Relaxed structures: Pmmn RuB2(100) on Fm-3m Cu(111)

4 cells of RuB2(100) on 13 of Cu(111), with [012] along [3-41]; the film is strained by −2.0% and −2.4% in the plane and +1.9% along its normal. The learned potential PET-MAD placed the film on the substrate, for up to three pairs of terminations. DFT then relaxed up to 6 Å on each side of the interface, with the rest of the substrate held and the rest of the film rigid, and the same atoms of each slab alone.

The strained slab of Pmmn RuB2(100) alone (64 B and 32 Ru atoms), relaxed in r2SCAN+rVV10:
96
Lattice="-2.5239 8.7432 0 -6.3098 -6.5574 0 0 0 23.04" pbc="T T F"
B -6.326 -1.592 6.477
B -5.139 -0.356 6.478
B -3.171 1.687 6.477
B -7.979 2.376 6.478
B -1.984 2.923 6.478
B -6.011 4.419 6.477
B -4.824 5.655 6.478
B -2.856 7.698 6.477
Ru -4.279 -2.373 6.636
Ru -7.119 0.36 6.636
Ru -1.125 0.906 6.636
Ru -3.964 3.638 6.636
Ru -6.676 -3.223 7.779
Ru -3.521 0.056 7.779
Ru -6.36 2.788 7.779
Ru -3.205 6.067 7.779
B -5.853 -5.256 7.857
B -4.61 -3.966 7.86
B -2.698 -1.977 7.857
B -7.45 -1.233 7.86
B -1.455 -0.687 7.86
B -5.537 0.755 7.857
B -4.295 2.045 7.86
B -2.382 4.034 7.857
B -6.35 -1.648 9.314
B -5.081 -0.326 9.315
B -3.195 1.631 9.314
B -7.921 2.406 9.315
B -1.926 2.952 9.315
B -6.035 4.363 9.314
B -4.766 5.685 9.315
B -2.88 7.642 9.314
Ru -4.262 -2.384 9.385
Ru -7.102 0.348 9.385
Ru -1.107 0.895 9.385
Ru -3.947 3.627 9.385
B -5.842 -5.29 10.785
B -4.575 -3.97 10.786
Ru -6.662 -3.231 10.777
B -2.687 -2.012 10.785
B -7.414 -1.238 10.786
B -1.42 -0.692 10.786
Ru -3.507 0.048 10.777
B -5.527 0.721 10.785
B -4.259 2.041 10.786
Ru -6.346 2.78 10.777
B -2.372 3.999 10.785
Ru -3.191 6.059 10.777
Ru -4.249 -2.394 12.24
B -6.336 -1.65 12.247
B -5.074 -0.336 12.246
Ru -7.088 0.338 12.24
Ru -1.094 0.885 12.24
B -3.181 1.629 12.247
B -7.914 2.396 12.246
B -1.92 2.943 12.246
Ru -3.933 3.617 12.24
B -6.021 4.361 12.247
B -4.759 5.675 12.246
B -2.866 7.64 12.247
B -5.834 -5.287 13.705
B -4.573 -3.977 13.705
Ru -6.66 -3.233 13.658
B -2.679 -2.008 13.705
B -7.412 -1.245 13.705
B -1.418 -0.698 13.705
Ru -3.505 0.046 13.658
B -5.519 0.724 13.705
B -4.258 2.034 13.705
Ru -6.344 2.778 13.658
B -2.364 4.003 13.705
Ru -3.189 6.057 13.658
Ru -4.234 -2.409 15.214
B -6.311 -1.652 15.18
B -5.072 -0.362 15.18
Ru -7.074 0.323 15.214
Ru -1.079 0.87 15.214
B -3.157 1.626 15.18
B -7.912 2.37 15.18
B -1.917 2.916 15.18
Ru -3.919 3.602 15.214
B -5.996 4.359 15.18
B -4.757 5.649 15.18
B -2.841 7.637 15.18
Ru -6.67 -3.225 16.44
Ru -3.515 0.054 16.44
Ru -6.355 2.786 16.44
Ru -3.2 6.065 16.44
B -5.804 -5.237 16.529
B -4.624 -4.013 16.528
B -2.649 -1.958 16.529
B -7.463 -1.281 16.528
B -1.469 -0.734 16.528
B -5.489 0.774 16.529
B -4.309 1.998 16.528
B -2.334 4.053 16.529
